Relaxed surfaces of Ga3AlN4 (Pmn21)

Miller indices refer to the conventional cell with roughly a = 6.3 Å, b = 5.5 Å, c = 5.1 Å. A slab's termination, or an adsorbate's site, needn't be the most stable one. Unless it was free, the lattice is the bulk crystal's, which may come from another functional.

A (010) slab (4 Al, 12 Ga and 16 N atoms), relaxed in r2SCAN:
32
Lattice="5.1396 0 0 0 6.3246 0 0 0 23.0615" pbc="T T F"
N 0.634 1.613 7.02
N 0.634 4.711 7.02
Ga 2.427 1.586 7.239
Ga 2.427 4.739 7.239
Ga 0.035 0 7.788
Al 0.032 3.162 7.791
N 3.222 0 7.917
N 3.283 3.162 7.851
N 0.691 0 9.714
Al 2.572 0 9.75
N 0.618 3.162 9.657
Ga 2.564 3.162 9.748
N 3.198 1.548 10.6
Ga 0.019 1.579 10.589
Ga 0.019 4.746 10.589
N 3.198 4.777 10.6
N 0.628 1.615 12.462
Ga 2.589 1.583 12.473
N 0.628 4.71 12.462
Ga 2.589 4.741 12.473
Ga 5.134 0 13.313
Al 0.002 3.162 13.312
N 3.261 3.162 13.348
N 3.188 0 13.404
N 0.652 3.162 15.145
N 0.713 0 15.21
Al 2.602 0 15.271
Ga 2.605 3.162 15.274
Ga 4.997 1.576 15.823
Ga 4.997 4.748 15.823
N 3.204 1.549 16.042
N 3.204 4.776 16.042

A (110) slab (6 Al, 18 Ga and 24 N atoms), relaxed in r2SCAN:
48
Lattice="5.1396 0 0 0 8.3663 0 0 0 25.656" pbc="T T F"
N 3.218 7.783 6.979
Ga 5.022 7.61 7.188
N 0.654 5.94 7.364
Ga 2.467 6.175 7.491
N 3.211 2.35 8.044
Al 2.6 0.638 8.236
Ga 5.015 2.306 8.247
N 0.706 0.604 8.286
Al 0.015 5.338 8.995
N 3.268 5.351 9.027
Ga 2.588 3.563 9.341
N 0.64 3.609 9.388
N 3.18 0.003 10.003
Ga 5.137 8.333 10.075
N 0.618 6.52 10.377
Ga 2.58 6.565 10.416
Ga 0 2.997 11.15
N 3.19 3.025 11.153
Ga 2.583 1.197 11.415
N 0.621 1.172 11.464
Ga 0.006 5.968 12.138
N 3.191 5.935 12.152
N 0.689 4.189 12.51
Al 2.579 4.185 12.494
N 3.259 0.591 13.146
Al 0.009 0.595 13.162
N 0.621 7.211 13.504
Ga 2.576 7.178 13.518
Ga 0.014 3.583 14.241
N 3.191 3.608 14.192
N 0.62 1.755 14.503
Ga 2.57 1.783 14.506
Ga 0.01 6.581 15.24
N 3.188 6.626 15.279
Ga 2.567 4.813 15.581
N 0.61 4.777 15.653
Ga 0.019 1.217 16.315
N 3.21 1.171 16.268
N 0.698 7.795 16.629
Al 2.585 7.808 16.661
Ga 2.445 2.474 17.409
Al 0.03 4.142 17.42
N 3.275 4.176 17.37
N 0.641 2.43 17.612
Ga 5.037 6.971 18.165
N 3.224 7.206 18.292
Ga 2.452 5.536 18.468
N 0.648 5.363 18.677

A (100) slab (4 Al, 12 Ga and 16 N atoms), relaxed in r2SCAN with the first 16 atoms held:
32
Lattice="5.1396 0 0 0 5.4768 0 0 0 25.0423" pbc="T T F"
N 3.181 1.807 10.132
Ga 5.138 1.822 10.168
N 0.612 3.67 10.201
Ga 2.568 3.654 10.166
N 0.612 0.867 11.748
Ga 2.568 0.903 11.748
Al 0 4.56 11.748
N 3.249 4.555 11.748
Ga 5.138 1.822 13.328
N 0.612 3.67 13.295
Ga 2.568 3.654 13.33
N 3.181 1.807 13.363
N 0.679 0.921 14.91
Al 2.57 0.917 14.91
N 3.182 4.61 14.91
Ga 5.138 4.574 14.91
N 3.218 1.818 7.05
N 0.646 3.682 6.975
Ga 5.031 2.006 7.197
Ga 2.457 3.496 7.197
Al 2.584 0.913 8.539
Ga 0.009 4.59 8.54
N 0.694 0.919 8.564
N 3.199 4.62 8.568
Ga 0.01 1.828 16.545
N 3.195 1.809 16.47
Ga 2.582 3.641 16.542
N 0.625 3.661 16.544
Ga 2.46 0.718 17.876
Al 5.036 4.731 17.872
N 0.647 0.872 18.08
N 3.275 4.547 18.083

A (120) slab (10 Al, 30 Ga and 40 N atoms), relaxed in r2SCAN:
80
Lattice="5.1396 0 0 0 13.7839 0 0 0 27.3373" pbc="T T F"
N 0.649 3.623 6.975
Ga 2.453 3.811 7.168
N 3.22 5.486 7.2
Ga 5.024 5.258 7.347
N 0.636 0.758 8.241
Al 0.028 2.481 8.304
N 3.275 2.523 8.349
Ga 2.433 0.833 8.45
N 0.704 6.235 8.798
Al 2.598 6.278 8.76
N 3.21 7.965 9.113
Ga 5.016 7.866 9.292
N 0.638 11.573 9.568
Ga 0.034 13.367 9.592
N 3.22 13.424 9.709
Ga 2.44 11.688 9.762
N 0.613 3.259 10.01
Ga 2.571 3.3 10.085
N 3.181 5.129 10.242
Ga 0.001 5.068 10.3
Ga 2.585 8.712 10.724
N 0.638 8.752 10.782
Al 0.019 10.531 10.939
N 3.273 10.517 10.985
N 0.689 0.358 11.359
Al 2.574 0.372 11.391
N 3.194 2.143 11.52
Ga 0.019 2.164 11.507
N 0.621 5.795 11.992
Ga 2.582 5.831 11.957
Ga 0.002 7.627 12.265
N 3.19 7.65 12.279
N 0.622 11.208 12.623
Ga 2.575 11.233 12.683
Ga 0.018 13.052 12.81
N 3.195 13.08 12.802
N 0.623 2.947 13.2
Ga 2.578 2.907 13.214
Al 0.01 4.715 13.423
N 3.259 4.717 13.408
N 0.689 8.341 13.93
Al 2.58 8.343 13.915
N 3.193 10.111 14.137
Ga 0.008 10.151 14.123
Ga 2.588 0.006 14.527
N 0.625 13.762 14.535
Ga 0.005 1.825 14.654
N 3.191 1.85 14.714
N 0.62 5.408 15.059
Ga 2.571 5.431 15.072
N 3.191 7.263 15.345
Ga 0.013 7.227 15.38
N 0.625 10.915 15.817
Ga 2.589 10.895 15.83
Al 0.004 12.686 15.946
N 3.259 12.7 15.978
N 0.703 2.541 16.352
Al 2.588 2.527 16.398
Ga 0.015 4.346 16.613
N 3.208 4.306 16.556
Ga 2.571 7.99 17.038
N 0.612 7.929 17.096
Ga 0.001 9.758 17.253
N 3.183 9.799 17.328
Ga 5.01 1.37 17.575
N 0.65 13.418 17.629
Ga 2.604 13.475 17.746
N 3.208 1.485 17.769
Ga 2.447 5.192 18.045
N 0.641 5.093 18.224
N 3.274 6.823 18.539
Al 0.028 6.78 18.577
Ga 5.003 12.225 18.887
N 0.705 10.535 18.988
Al 2.598 10.577 19.033
N 3.206 12.3 19.096
Ga 2.455 7.8 19.99
N 0.65 7.572 20.137
Ga 5.023 9.247 20.169
N 3.219 9.435 20.362
